Relaxed structures from a DFT study of randomly placed Zr atoms on Si sites in ZrSi2 (Cmcm); 2.9 per 100 lattice sites, or 4% of the Si sites

They can include metastable forms, forms that only their symmetry keeps from distorting, and reference structures, such as a clean host or a free molecule. Many lattices were held, and may come from another functional. Learned potentials proposed many of the starting structures, and made any amorphous part.

A periodic cell (130 Si and 74 Zr atoms), relaxed in PBEsol with the lattice free:
204
Lattice="-0.0203 -14.4879 0.0064 3.7113 0.0114 -14.8517 14.838 0.0181 3.7111" pbc="T T T"
Zr 3.677 -12.99 -13.916
Zr 7.373 -12.956 -13.91
Si 5.52 -10.844 -13.912
Si 3.674 -7.982 -13.892
Si 3.72 -3.545 -13.892
Si 5.54 -0.747 -13.917
Si 7.428 -3.65 -13.836
Zr 5.42 -5.711 -13.739
Si 12.92 -3.683 -12.379
Si 9.242 -13.677 -12.055
Si 13.029 -13.684 -12.066
Si 5.545 -13.641 -12.059
Si 3.693 -10.854 -12.062
Si 7.394 -10.842 -12.053
Zr 5.549 -8.724 -12.054
Si 11.153 -6.528 -12.055
Si 9.314 -3.591 -12.072
Zr 7.432 -1.489 -12.093
Zr 11.211 -1.472 -12.086
Si 11.132 -10.824 -12.019
Zr 9.234 -8.72 -12.028
Zr 13.004 -8.739 -12.039
Si 3.636 -6.446 -11.995
Si 7.413 -6.447 -12.006
Si 14.811 -6.321 -12.04
Si 5.57 -3.574 -12.045
Zr 3.797 -1.458 -11.937
Si 11.214 -3.649 -10.263
Si 9.318 -0.758 -10.267
Zr 7.431 -12.958 -10.2
Zr 11.144 -12.964 -10.197
Zr 3.691 -12.946 -10.199
Zr 14.865 -12.933 -10.202
Si 5.55 -10.854 -10.206
Si 9.276 -10.857 -10.193
Si 12.998 -10.856 -10.181
Si 16.697 -10.838 -10.197
Si 3.702 -8.053 -10.2
Si 7.409 -8.017 -10.188
Si 11.139 -8.04 -10.184
Si 14.838 -7.957 -10.191
Zr 12.903 -5.83 -10.184
Zr 5.571 -5.722 -10.197
Zr 9.302 -5.711 -10.196
Zr 16.686 -5.624 -10.199
Si 3.722 -3.602 -10.216
Si 7.433 -3.609 -10.224
Zr 14.256 -3.282 -10.22
Zr 16.563 -1.514 -10.208
Si 5.586 -0.707 -10.224
Si 13.339 -0.739 -10.248
Zr 11.351 -1.499 -8.6
Si 9.31 -3.551 -8.464
Zr 7.355 -1.46 -8.508
Si 16.673 -13.876 -8.4
Si 5.568 -13.637 -8.359
Si 7.433 -10.859 -8.355
Zr 5.573 -8.752 -8.357
Zr 9.269 -8.74 -8.355
Si 3.752 -6.466 -8.376
Si 7.44 -6.436 -8.36
Si 5.6 -3.593 -8.374
Si 9.301 -13.901 -8.291
Si 13.006 -13.703 -8.339
Si 11.132 -10.855 -8.345
Si 3.707 -10.847 -8.348
Si 14.845 -10.848 -8.331
Zr 12.992 -8.741 -8.325
Zr 16.669 -8.721 -8.336
Si 11.112 -6.459 -8.31
Si 14.815 -6.331 -8.344
Si 16.601 -3.547 -8.276
Zr 3.799 -1.457 -8.324
Si 12.946 -3.708 -8.075
Zr 14.747 -1.428 -7.943
Zr 7.433 -12.983 -6.509
Zr 11.106 -12.965 -6.496
Zr 14.838 -12.965 -6.454
Zr 3.716 -12.944 -6.49
Si 5.567 -10.858 -6.509
Si 9.271 -10.872 -6.516
Si 12.976 -10.857 -6.5
Si 1.846 -10.849 -6.495
Si 16.681 -10.836 -6.491
Si 3.71 -8.028 -6.524
Si 7.422 -8.03 -6.52
Si 11.105 -8.049 -6.495
Si 14.834 -7.964 -6.489
Zr 1.988 -5.791 -6.507
Zr 5.606 -5.699 -6.523
Zr 9.263 -5.641 -6.51
Si 3.768 -3.604 -6.485
Si 11.158 -3.573 -6.475
Si 7.385 -3.534 -6.504
Zr 9.352 -1.523 -6.513
Si 1.852 -0.866 -6.5
Si 5.633 -0.73 -6.499
Zr 12.94 -5.771 -6.404
Zr 16.685 -5.704 -6.445
Si 12.777 -0.725 -6.407
Si 16.779 -0.688 -6.408
Si 14.84 -3.647 -6.291
Si 9.273 -13.907 -4.731
Si 1.858 -13.711 -4.657
Si 7.412 -10.845 -4.674
Zr 9.266 -8.751 -4.668
Zr 5.546 -8.726 -4.674
Si 3.746 -6.482 -4.68
Si 7.461 -6.504 -4.686
Si 1.874 -3.598 -4.687
Si 16.92 -3.557 -4.67
Zr 3.758 -1.49 -4.654
Zr 14.82 -1.355 -4.685
Si 5.522 -13.672 -4.649
Si 12.949 -13.652 -4.58
Si 16.709 -13.651 -4.576
Si 11.123 -10.861 -4.64
Si 3.689 -10.84 -4.65
Si 14.831 -10.849 -4.638
Zr 1.853 -8.734 -4.641
Zr 12.982 -8.741 -4.648
Zr 16.678 -8.726 -4.639
Si 11.052 -6.478 -4.65
Si 14.833 -6.435 -4.554
Si 5.589 -3.6 -4.641
Si 12.75 -3.621 -4.633
Si 9.224 -3.566 -4.546
Zr 7.325 -1.438 -4.479
Zr 11.17 -1.457 -4.366
Zr 14.837 -3.715 -3.068
Zr 1.723 -5.76 -2.969
Zr 7.389 -12.999 -2.894
Si 5.455 -10.824 -2.866
Zr 5.673 -5.771 -2.942
Si 3.693 -3.655 -2.884
Zr 3.667 -12.95 -2.784
Zr 11.118 -12.954 -2.778
Zr 14.848 -12.932 -2.775
Si 12.981 -10.851 -2.787
Si 1.824 -10.839 -2.78
Si 9.325 -10.846 -2.842
Si 7.399 -8.144 -2.762
Si 14.822 -8.084 -2.771
Si 11.13 -8.049 -2.809
Zr 9.221 -5.753 -2.784
Zr 12.825 -5.811 -2.779
Si 7.395 -3.621 -2.781
Si 1.921 -0.769 -2.81
Si 3.66 -7.81 -2.729
Si 11.064 -3.647 -2.715
Si 13.085 -0.79 -2.722
Si 5.5 -0.709 -2.722
Si 9.232 -0.64 -2.668
Si 12.994 -13.63 -0.956
Si 14.77 -6.388 -1.031
Si 9.215 -3.62 -0.953
Si 12.975 -3.622 -0.964
Si 1.839 -13.7 -0.925
Si 5.591 -13.559 -0.918
Si 9.176 -13.421 -0.921
Zr 7.349 -10.864 -0.945
Si 11.142 -10.863 -0.92
Si 3.675 -10.839 -0.911
Si 14.849 -10.845 -0.913
Zr 12.973 -8.763 -0.917
Zr 1.818 -8.724 -0.914
Zr 5.419 -8.654 -0.92
Zr 9.351 -8.725 -0.92
Si 7.356 -6.525 -0.937
Si 11.084 -6.521 -0.911
Zr 3.668 -5.709 -0.934
Si 1.767 -3.667 -0.936
Si 5.586 -3.667 -0.949
Zr 3.688 -1.579 -0.911
Zr 7.356 -1.504 -0.936
Zr 11.115 -1.488 -0.946
Zr 14.882 -1.474 -0.901
Si 11.128 -3.677 0.789
Si 13.038 -0.697 0.841
Si 9.196 -0.645 0.783
Zr 11.159 -12.959 0.918
Zr 14.836 -12.969 0.931
Si 12.992 -10.842 0.949
Si 7.392 -8.177 0.907
Si 14.819 -7.992 0.909
Si 3.645 -7.789 0.886
Zr 9.22 -5.806 0.859
Zr 12.969 -5.742 0.925
Si 7.383 -3.623 0.89
Si 14.794 -3.624 0.916
Si 5.555 -0.729 0.901
Si 5.457 -10.823 1.006
Si 9.321 -10.846 0.996
Si 11.142 -8.013 0.983
Zr 7.378 -12.981 1.05
Zr 5.664 -5.772 1.076
Zr 11.048 -1.44 2.387
Zr 14.937 -1.485 2.649
Si 12.887 -3.567 2.723
Si 12.972 -13.899 2.849
Si 11.143 -10.854 2.792
Si 14.82 -10.847 2.793
Zr 12.981 -8.726 2.805
Si 14.85 -6.447 2.786

A periodic cell (130 Si and 74 Zr atoms), relaxed in PBEsol with the lattice free:
204
Lattice="3.7216 0.0076 -14.8158 14.8584 0.054 3.6968 -0.0532 -14.4851 3.698" pbc="T T T"
Si 5.626 -0.75 -13.969
Si 5.595 -3.687 -12.227
Zr 3.885 -1.493 -12.192
Zr 7.469 -1.408 -12.156
Si 3.623 -6.432 -12.097
Si 7.422 -6.26 -12.052
Zr 11.159 -1.44 -12.083
Si 3.679 -10.851 -12.028
Zr 5.543 -8.744 -12.048
Si 9.205 -3.55 -11.981
Si 7.469 -7.894 -10.257
Zr 5.436 -5.869 -10.327
Si 3.85 -3.615 -10.322
Zr 3.674 -12.975 -10.182
Zr 7.422 -12.936 -10.216
Si 5.558 -10.857 -10.223
Si 9.273 -10.798 -10.2
Si 3.653 -7.989 -10.242
Si 11.111 -7.924 -10.186
Zr 9.292 -5.642 -10.194
Zr 12.955 -5.638 -10.197
Si 14.824 -3.555 -10.238
Si 11.096 -3.527 -10.192
Si 9.327 -0.764 -10.242
Si 5.669 -0.722 -10.183
Si 12.974 -0.708 -10.248
Si 16.741 -0.726 -10.235
Zr 6.879 -3.301 -9.913
Zr 5.702 -8.68 -8.542
Si 16.686 -3.514 -8.504
Zr 14.755 -1.428 -8.5
Si 5.569 -13.674 -8.362
Si 9.282 -13.645 -8.357
Si 12.977 -13.619 -8.365
Si 3.701 -10.823 -8.443
Si 7.449 -10.812 -8.381
Zr 9.251 -8.662 -8.355
Si 7.328 -6.165 -8.355
Si 12.964 -3.527 -8.364
Si 11.108 -10.782 -8.348
Si 14.798 -10.804 -8.335
Zr 12.947 -8.672 -8.338
Zr 16.649 -8.688 -8.339
Si 3.645 -6.659 -8.265
Si 11.11 -6.353 -8.341
Si 14.821 -6.289 -8.345
Si 5.021 -4.158 -8.302
Si 9.246 -3.469 -8.323
Zr 11.183 -1.393 -8.336
Zr 7.594 -1.065 -8.323
Zr 3.987 -1.603 -8.187
Zr 6.869 -3.326 -6.709
Zr 3.699 -12.929 -6.502
Zr 7.43 -12.884 -6.521
Zr 11.149 -12.891 -6.524
Zr 14.847 -12.946 -6.503
Si 5.65 -10.803 -6.514
Si 9.296 -10.79 -6.523
Si 12.991 -10.809 -6.527
Si 16.67 -10.828 -6.515
Zr 3.773 -8.801 -6.528
Si 7.378 -7.949 -6.501
Si 11.095 -7.911 -6.502
Si 14.774 -7.89 -6.546
Zr 9.259 -5.652 -6.491
Zr 12.959 -5.617 -6.495
Zr 16.694 -5.568 -6.504
Si 11.084 -3.523 -6.492
Si 14.721 -3.503 -6.476
Zr 16.752 -1.647 -6.467
Si 1.898 -0.812 -6.453
Si 13.051 -0.705 -6.483
Zr 5.444 -5.942 -6.364
Si 5.715 -0.719 -6.409
Si 9.347 -0.739 -6.407
Si 3.702 -3.713 -6.334
Zr 16.551 -8.676 -4.806
Si 9.357 -13.565 -4.669
Si 12.996 -13.628 -4.662
Si 11.149 -10.801 -4.682
Si 14.825 -10.828 -4.671
Zr 9.269 -8.691 -4.677
Zr 12.977 -8.684 -4.688
Si 11.118 -6.333 -4.653
Si 14.828 -6.343 -4.667
Si 9.211 -3.551 -4.688
Si 5.538 -13.615 -4.634
Si 3.668 -10.855 -4.589
Si 7.46 -10.816 -4.627
Zr 1.796 -8.759 -4.649
Si 3.654 -6.688 -4.642
Si 7.428 -6.41 -4.605
Si 1.816 -3.648 -4.559
Si 12.962 -3.558 -4.597
Zr 3.741 -1.528 -4.607
Zr 11.183 -1.437 -4.601
Si 16.711 -13.914 -4.54
Si 16.708 -3.569 -4.477
Zr 7.484 -1.403 -4.496
Zr 14.746 -1.449 -4.459
Zr 5.684 -8.744 -4.425
Si 5.55 -3.708 -4.437
Si 9.427 -10.827 -2.882
Si 11.114 -7.935 -2.878
Si 14.824 -7.923 -2.854
Zr 3.628 -13.008 -2.799
Zr 7.453 -12.964 -2.847
Zr 14.861 -12.961 -2.792
Zr 11.185 -12.932 -2.792
Si 1.867 -10.853 -2.767
Si 5.408 -10.936 -2.828
Si 13.004 -10.846 -2.841
Si 16.642 -10.798 -2.836
Zr 1.819 -5.785 -2.766
Zr 9.273 -5.684 -2.764
Zr 12.987 -5.686 -2.773
Si 3.69 -3.659 -2.775
Si 11.099 -3.57 -2.786
Si 1.872 -0.796 -2.774
Si 5.579 -0.715 -2.783
Si 9.335 -0.687 -2.763
Si 3.629 -8.028 -2.724
Si 7.482 -8.04 -2.657
Zr 5.551 -5.782 -2.717
Zr 16.662 -5.721 -2.736
Si 7.447 -3.607 -2.738
Si 14.832 -3.599 -2.734
Si 12.98 -0.71 -2.714
Zr 7.422 -10.682 -1.122
Zr 12.877 -8.707 -1.127
Si 16.724 -13.944 -1.043
Si 14.833 -10.821 -1.025
Si 1.842 -3.632 -0.956
Zr 3.74 -1.502 -0.963
Si 1.82 -13.725 -0.916
Si 9.248 -13.553 -0.925
Si 12.992 -13.644 -0.908
Si 5.601 -13.546 -0.937
Si 3.671 -10.89 -0.896
Si 11.132 -10.841 -0.945
Zr 5.415 -8.669 -0.874
Zr 9.441 -8.63 -0.89
Si 3.69 -6.463 -0.892
Si 7.438 -6.404 -0.89
Si 11.136 -6.418 -0.938
Si 5.586 -3.603 -0.933
Si 9.279 -3.576 -0.903
Si 12.977 -3.58 -0.914
Zr 7.448 -1.456 -0.928
Zr 11.144 -1.46 -0.906
Zr 14.868 -1.458 -0.907
Zr 1.926 -8.763 -0.753
Si 14.794 -6.633 -0.833
Zr 3.664 -12.981 0.927
Zr 11.137 -12.908 0.941
Zr 14.839 -12.888 0.926
Si 5.523 -10.839 0.946
Si 12.877 -10.802 0.944
Si 7.428 -8.082 0.89
Zr 1.793 -5.767 0.865
Zr 5.579 -5.697 0.922
Zr 9.279 -5.69 0.935
Zr 12.978 -5.701 0.929
Si 3.741 -3.616 0.86
Si 7.399 -3.584 0.949
Si 11.137 -3.591 0.922
Si 14.839 -3.6 0.923
Si 5.601 -0.738 0.886
Si 9.292 -0.74 0.918
Si 13.005 -0.741 0.918
Zr 7.409 -12.937 0.981
Si 1.82 -10.89 0.975
Si 9.281 -10.803 0.953
Zr 14.735 -8.818 0.971
Si 3.697 -7.955 1.018
Si 11.214 -7.945 0.961
Si 14.811 -6.652 2.684
Si 12.983 -3.561 2.737
Zr 11.14 -1.455 2.743
Zr 14.865 -1.45 2.741
Si 1.821 -13.659 2.758
Si 5.535 -13.648 2.772
Si 9.271 -13.641 2.791
Si 12.968 -13.616 2.787
Si 3.71 -10.834 2.761
Si 7.402 -10.797 2.784
Si 11.068 -10.812 2.805
Zr 5.564 -8.703 2.777
Zr 9.276 -8.679 2.792
Si 7.404 -6.428 2.758
Si 11.109 -6.391 2.794
Si 9.256 -3.561 2.753
Si 14.797 -10.805 2.892
Zr 12.82 -8.688 2.994
Zr 7.399 -12.917 4.618
Zr 11.102 -12.93 4.634
Zr 14.815 -12.926 4.629
Si 9.24 -10.802 4.64
Zr 12.967 -5.663 4.592
Si 14.859 -3.582 4.563
Si 12.941 -10.841 4.672
Si 14.8 -7.981 4.659
Si 11.034 -7.913 4.692
Si 12.967 -13.653 6.46

A periodic cell (130 Si and 74 Zr atoms), relaxed in PBEsol with the lattice free:
204
Lattice="3.7171 0.0138 -14.8733 -14.8421 0.0026 -3.7117 -3.7101 14.4754 -0.0127" pbc="T T T"
Zr -11.06 1.402 -17.67
Si -11.257 6.566 -17.657
Zr -13.009 8.919 -17.669
Si -11.046 10.938 -17.688
Zr -13.094 12.871 -17.706
Si -9.352 3.601 -17.64
Zr -7.244 12.993 -16.012
Si -3.806 7.772 -15.906
Zr -4.895 10.382 -15.864
Si -9.195 10.92 -15.941
Si -9.295 0.578 -15.841
Si -1.836 0.836 -15.824
Si -7.467 3.592 -15.76
Zr -9.336 5.745 -15.797
Si -11.134 8.129 -15.792
Si -7.329 8.203 -15.795
Zr -11.115 13.003 -15.794
Zr -3.654 13.111 -15.795
Si -5.508 0.588 -15.681
Si -3.704 3.669 -15.659
Si -13.016 10.939 -15.687
Si -11.027 3.528 -15.557
Zr -5.731 5.739 -15.621
Zr -1.741 5.79 -15.618
Zr -12.972 5.889 -15.603
Zr -14.963 13.016 -15.587
Zr -1.925 8.805 -13.959
Si -7.119 10.941 -14.026
Zr -7.423 1.47 -13.914
Zr -3.686 1.523 -13.912
Zr 0.022 1.566 -13.923
Si -12.979 3.649 -13.893
Si -9.241 3.621 -13.885
Si -5.597 3.597 -13.887
Si -1.832 3.639 -13.903
Zr 2.392 4.019 -13.933
Si 0.148 6.435 -13.899
Si -3.73 6.476 -13.873
Si -11.077 6.588 -13.898
Si -7.511 6.56 -13.917
Zr -12.986 8.822 -13.914
Zr -9.254 8.918 -13.929
Si -14.859 10.888 -13.877
Si -11.202 10.948 -13.903
Si -0.196 10.937 -13.948
Zr -9.132 12.814 -13.899
Si -12.97 13.733 -13.859
Si -5.57 13.718 -13.942
Si -1.814 13.762 -13.919
Zr -11.105 1.485 -13.845
Zr -5.583 8.694 -13.73
Si -3.683 10.986 -13.701
Si -5.543 0.583 -12.15
Si -1.821 0.828 -12.053
Si 1.901 0.916 -12.068
Si -11.151 3.647 -12.067
Si -3.699 3.65 -12.062
Si 0.121 3.679 -12.127
Zr -12.967 5.79 -12.078
Zr -9.308 5.758 -12.063
Zr -1.811 5.782 -12.074
Si -14.827 8.103 -12.066
Si -11.115 8.13 -12.066
Si -0.003 8.098 -12.112
Si -9.265 0.815 -12.009
Si -7.41 3.623 -12.044
Zr -5.596 5.753 -12.035
Si -3.674 8.03 -12.021
Si -7.485 8.059 -12.028
Si -12.992 10.905 -12.032
Si -5.559 10.885 -11.965
Si -1.864 10.885 -12.025
Zr -14.856 12.996 -12.033
Zr -3.689 13.046 -12.014
Si -9.242 10.93 -11.92
Zr -11.217 13.022 -11.914
Zr -7.266 13.033 -11.849
Si -9.323 3.637 -10.257
Si -1.765 3.66 -10.3
Zr -11.159 1.534 -10.212
Zr -7.408 1.536 -10.186
Zr -3.693 1.548 -10.194
Zr 0.043 1.562 -10.209
Si -5.56 3.646 -10.192
Si -12.981 3.655 -10.224
Si -3.655 6.442 -10.228
Si -14.829 6.505 -10.227
Si -11.165 6.523 -10.238
Si -7.491 6.467 -10.229
Si 0.003 6.572 -10.201
Zr -5.572 8.739 -10.181
Zr -12.994 8.788 -10.213
Zr -9.297 8.793 -10.189
Zr -1.844 8.778 -10.202
Si -14.864 10.873 -10.203
Si -11.141 10.889 -10.183
Si -3.712 10.88 -10.164
Si -16.706 13.698 -10.213
Si -13.03 13.708 -10.176
Si -5.491 13.746 -10.157
Si -9.261 13.765 -10.16
Si -1.894 13.761 -10.159
Si -7.407 10.873 -10.148
Si -3.396 3.706 -8.488
Zr -5.579 5.856 -8.489
Si -12.991 0.78 -8.378
Si -9.333 0.827 -8.378
Si -1.783 0.844 -8.376
Si -11.177 3.633 -8.388
Si -7.704 3.704 -8.432
Si 0.049 3.66 -8.361
Zr -13.02 5.76 -8.398
Zr -9.387 5.783 -8.396
Zr -1.758 5.799 -8.393
Si -7.462 8.009 -8.353
Si -3.69 8.044 -8.361
Si -14.855 8.076 -8.38
Si -11.176 8.065 -8.361
Si -13.001 10.888 -8.359
Zr -14.863 12.975 -8.37
Zr -11.128 13.007 -8.351
Si -5.558 0.799 -8.279
Si 1.846 0.817 -8.328
Si -9.283 10.888 -8.331
Si -5.553 10.86 -8.331
Si -1.861 10.875 -8.341
Zr -7.408 13.004 -8.341
Zr -3.693 12.976 -8.325
Zr -5.522 3.342 -7.101
Si -7.435 6.294 -6.602
Si -11.254 6.448 -6.551
Si -3.686 6.372 -6.607
Si -16.719 13.687 -6.56
Zr -11.193 1.502 -6.504
Zr -7.594 1.489 -6.502
Zr -3.535 1.454 -6.515
Zr 0.027 1.542 -6.504
Si -13.003 3.63 -6.536
Si -9.401 3.626 -6.504
Si -1.781 3.669 -6.511
Si -14.832 6.507 -6.549
Zr -9.305 8.733 -6.522
Zr -5.586 8.714 -6.538
Zr -13.022 8.775 -6.525
Zr -1.852 8.764 -6.515
Si -7.43 10.842 -6.544
Si -3.707 10.84 -6.53
Si -14.853 10.86 -6.528
Si -11.142 10.868 -6.537
Si -12.971 13.731 -6.545
Si -9.295 13.702 -6.497
Si -5.531 13.731 -6.536
Si -14.797 3.527 -4.882
Zr -5.46 5.705 -4.86
Si -3.712 3.611 -4.766
Si -7.382 3.656 -4.845
Zr -9.473 5.726 -4.801
Si -16.743 10.907 -4.806
Zr -14.745 12.985 -4.798
Zr -7.413 13.016 -4.773
Si -1.814 0.795 -4.653
Si -5.574 0.944 -4.713
Si 0.013 3.638 -4.661
Zr -1.849 5.769 -4.677
Si -7.414 7.691 -4.662
Si -11.23 7.973 -4.704
Si -3.742 8.005 -4.716
Si -14.892 8.081 -4.658
Si -5.563 10.837 -4.74
Si -12.952 10.871 -4.659
Si -9.298 10.859 -4.736
Si -1.872 10.86 -4.669
Zr -11.126 12.991 -4.68
Zr -3.729 12.955 -4.687
Si -12.989 0.544 -4.579
Si -9.33 0.809 -4.631
Si -11.229 3.596 -4.624
Zr -13.077 5.729 -4.616
Si -7.363 10.952 -3.107
Zr -9.295 8.568 -3.024
Si -1.883 3.628 -2.882
Si -9.197 13.743 -2.879
Si -5.64 13.713 -2.878
Zr 0.018 1.472 -2.848
Zr -7.449 1.61 -2.781
Zr -3.701 1.555 -2.835
Si -9.429 3.645 -2.78
Si -5.438 3.674 -2.775
Zr -7.436 5.583 -2.793
Si -3.822 6.511 -2.842
Zr -5.651 8.712 -2.828
Zr -13.009 8.767 -2.804
Zr -1.907 8.764 -2.826
Si -10.997 10.802 -2.796
Si -3.801 10.827 -2.846
Si -12.972 13.748 -2.827
Zr -11.156 1.477 -2.741
Si -11.179 6.487 -2.748
Zr -3.893 12.981 -1.15
Zr -1.901 5.862 -1.131
Si -5.677 10.868 -0.986
Si -1.859 0.852 -0.944
Si -3.622 3.643 -0.891
Si -3.756 8.053 -0.914
